Relaxed surfaces of ScPt9Co4Fe2 (P4/mmm)

Miller indices refer to the conventional cell with roughly a = 3.9 Å, c = 14.7 Å. A slab's termination, or an adsorbate's site, needn't be the most stable one. Unless it was free, the lattice is the bulk crystal's, which may come from another functional.

A (114) slab (20 Co, 10 Fe, 45 Pt and 5 Sc atoms, net moment 87.1 μB), relaxed in r2SCAN:
80
Lattice="5.4767 0 0 0 18.652 0 0 0 23.9993" pbc="T T F"
Pt 1.402 9.712 7.447
Pt 4.075 9.712 7.447
Sc 0 12.206 7.443
Pt 2.738 12.19 7.47
Pt 1.368 0.582 7.598
Pt 4.109 0.582 7.598
Co 0 7.446 7.61
Co 2.738 7.424 7.557
Fe 0 2.848 7.696
Fe 2.738 2.843 7.71
Pt 1.37 5.215 7.677
Pt 4.107 5.215 7.677
Pt 1.379 14.73 7.662
Pt 4.098 14.73 7.662
Co 0 16.924 7.72
Co 2.738 16.931 7.672
Fe 0 1.272 9.73
Fe 2.738 1.275 9.725
Pt 1.369 8.076 9.713
Pt 4.108 8.076 9.713
Pt 0 10.598 9.693
Sc 2.738 10.578 9.665
Pt 1.369 3.56 9.846
Pt 4.108 3.56 9.846
Co 0 5.797 9.813
Co 2.738 5.828 9.808
Pt 1.366 13.061 9.84
Pt 4.111 13.061 9.84
Co 0 15.312 9.799
Co 2.738 15.288 9.842
Pt 1.375 17.614 9.829
Pt 4.102 17.614 9.829
Pt 1.366 1.968 11.992
Pt 4.111 1.968 11.992
Co 0 4.276 12.015
Co 2.738 4.262 12.013
Pt 1.371 6.527 11.958
Pt 4.105 6.527 11.958
Sc 0 9.003 12
Pt 2.738 9.003 12
Pt 1.371 11.479 12.041
Pt 4.105 11.479 12.041
Co 0 13.731 11.984
Co 2.738 13.745 11.986
Pt 1.366 16.038 12.007
Pt 4.111 16.038 12.007
Fe 0 18.329 12
Fe 2.738 18.329 12
Pt 1.375 0.393 14.17
Pt 4.102 0.393 14.17
Co 0 2.694 14.2
Co 2.738 2.718 14.158
Pt 1.366 4.945 14.159
Pt 4.111 4.945 14.159
Co 0 12.209 14.187
Co 2.738 12.178 14.191
Pt 1.369 14.446 14.154
Pt 4.108 14.446 14.154
Pt 0 7.408 14.306
Sc 2.738 7.429 14.334
Pt 1.369 9.931 14.287
Pt 4.108 9.931 14.287
Fe 0 16.734 14.269
Fe 2.738 16.731 14.274
Co 0 1.083 16.279
Co 2.738 1.076 16.327
Pt 1.379 3.276 16.338
Pt 4.098 3.276 16.338
Pt 1.37 12.792 16.322
Pt 4.107 12.792 16.322
Fe 0 15.158 16.303
Fe 2.738 15.163 16.289
Co 0 10.561 16.389
Co 2.738 10.582 16.442
Pt 1.368 17.424 16.401
Pt 4.109 17.424 16.401
Pt 2.738 5.816 16.529
Sc 0 5.8 16.556
Pt 1.402 8.295 16.552
Pt 4.075 8.295 16.552

A (113) slab (20 Co, 10 Fe, 45 Pt and 5 Sc atoms, net moment 87.9 μB), relaxed in r2SCAN with the first 30 atoms held:
80
Lattice="5.4767 0 0 2.7384 17.1874 0 0 0 26.5783" pbc="T T F"
Fe 2.738 5.322 11.264
Fe 5.477 5.322 11.264
Pt 1.369 3.035 11.578
Pt 4.108 3.035 11.578
Co 2.738 0.776 11.908
Co 5.477 0.785 11.912
Pt 4.108 15.747 12.261
Pt 6.846 15.747 12.261
Pt 2.738 13.261 12.466
Sc 5.477 13.261 12.466
Pt 4.108 10.774 12.672
Pt 6.846 10.774 12.672
Co 2.738 8.55 13.02
Co 5.477 8.558 13.025
Pt 1.369 6.299 13.354
Pt 4.108 6.299 13.354
Fe 2.738 4.013 13.669
Fe 5.477 4.013 13.669
Pt 1.369 1.726 13.984
Pt 4.108 1.726 13.984
Co 2.738 16.655 14.313
Co 5.477 16.663 14.318
Pt 4.108 14.439 14.666
Pt 6.846 14.439 14.666
Sc 2.738 11.952 14.872
Pt 5.477 11.952 14.872
Pt 4.108 9.465 15.077
Pt 6.846 9.465 15.077
Co 2.738 7.249 15.43
Co 5.477 7.241 15.426
Pt 1.371 1.077 7.515
Pt 4.111 1.076 7.512
Pt 2.741 15.822 7.568
Sc 5.479 15.888 7.617
Pt 4.074 13.411 7.882
Pt 6.88 13.41 7.882
Co 2.738 11.145 8.239
Co 5.477 11.171 8.291
Pt 4.103 8.953 8.6
Pt 6.847 8.953 8.599
Fe 2.734 6.632 8.979
Fe 5.474 6.624 8.952
Pt 1.367 4.395 9.2
Pt 4.101 4.402 9.199
Co 2.74 2.117 9.475
Co 5.476 2.081 9.55
Pt 4.115 17.05 9.885
Pt 6.845 17.05 9.888
Sc 2.739 14.567 9.978
Pt 5.478 14.575 10.036
Pt 4.107 12.076 10.293
Pt 6.847 12.076 10.293
Co 5.477 9.832 10.611
Co 2.737 9.856 10.61
Pt 1.364 7.602 10.984
Pt 4.11 7.602 10.984
Pt 1.38 4.982 15.717
Pt 4.113 4.988 15.721
Fe 2.739 2.713 16.128
Fe 5.476 2.716 16.132
Pt 1.359 0.437 16.342
Pt 4.104 0.437 16.339
Co 2.767 15.344 16.722
Co 5.469 15.308 16.717
Pt 4.108 12.999 17.153
Pt 6.84 13.014 17.151
Pt 2.738 10.6 17.275
Sc 5.481 10.584 17.358
Pt 1.377 8.089 17.475
Pt 4.1 8.094 17.472
Co 5.465 5.94 17.746
Co 2.734 5.926 17.768
Pt 1.35 3.688 18.158
Pt 4.09 3.689 18.158
Fe 2.727 1.473 18.353
Fe 5.464 1.472 18.383
Pt 4.113 16.388 18.732
Pt 6.854 16.364 18.716
Co 2.738 14.22 18.911
Co 5.46 14.235 18.899

A (001) slab (4 Co, 2 Fe, 9 Pt and 1 Sc atoms, net moment 17.8 μB), relaxed in r2SCAN with the first 8 atoms held:
16
Lattice="3.8726 0 0 0 3.8726 0 0 0 27.911" pbc="T T F"
Pt 1.936 0 11.055
Pt 0 1.936 11.055
Fe 0 0 12.913
Fe 1.936 1.936 12.913
Pt 1.936 0 14.771
Pt 0 1.936 14.771
Co 0 0 16.588
Co 1.936 1.936 16.597
Pt 1.936 0 7.47
Pt 0 1.936 7.47
Co 0 0 9.176
Co 1.936 1.936 9.177
Pt 1.936 0 18.383
Pt 0 1.936 18.383
Pt 1.936 1.936 20.407
Sc 0 0 20.548

A (112) slab (16 Co, 8 Fe, 36 Pt and 4 Sc atoms, net moment 69.9 μB), relaxed in r2SCAN:
64
Lattice="5.4767 0 0 0 16.0596 0 0 0 25.2645" pbc="T T F"
Co 0 10.362 7.739
Co 2.738 10.383 7.74
Pt 1.369 8.273 8.166
Pt 4.108 8.273 8.166
Pt 1.372 0.627 8.371
Pt 4.105 0.627 8.371
Sc 0 14.3 8.72
Fe 2.738 6.049 8.821
Fe 0 6.052 8.836
Pt 2.738 14.25 8.755
Pt 1.369 11.882 9.252
Pt 4.108 11.882 9.252
Pt 1.368 3.87 9.381
Pt 4.109 3.87 9.381
Co 0 9.63 9.995
Co 2.738 9.587 10.006
Co 0 1.786 10.235
Co 2.738 1.774 10.292
Pt 1.368 7.418 10.701
Pt 4.109 7.418 10.701
Pt 1.366 15.679 10.845
Pt 4.111 15.679 10.845
Fe 0 5.199 11.176
Fe 2.738 5.202 11.162
Pt 0 13.268 11.299
Sc 2.738 13.259 11.318
Pt 1.363 10.851 11.896
Pt 4.114 10.851 11.896
Pt 1.366 3.124 12.083
Pt 4.111 3.124 12.083
Co 0 8.652 12.545
Co 2.738 8.681 12.553
Co 0 0.841 12.711
Co 2.738 0.87 12.719
Pt 1.372 6.398 13.182
Pt 4.104 6.398 13.182
Pt 1.376 14.731 13.368
Pt 4.101 14.731 13.368
Sc 0 12.323 13.947
Pt 2.738 12.314 13.965
Fe 0 4.321 14.103
Fe 2.738 4.324 14.088
Pt 1.373 9.904 14.42
Pt 4.104 9.904 14.42
Pt 1.37 2.104 14.563
Pt 4.107 2.104 14.563
Co 0 7.749 14.973
Co 2.738 7.737 15.03
Co 0 15.996 15.259
Co 2.738 15.952 15.27
Pt 1.37 5.652 15.883
Pt 4.107 5.652 15.883
Pt 1.369 13.7 16.013
Pt 4.108 13.7 16.013
Fe 0 3.473 16.443
Fe 2.738 3.47 16.428
Pt 0 11.333 16.51
Sc 2.738 11.282 16.544
Pt 1.367 8.896 16.894
Pt 4.11 8.896 16.894
Pt 1.369 1.249 17.098
Pt 4.107 1.249 17.098
Co 0 15.2 17.525
Co 2.738 15.22 17.526
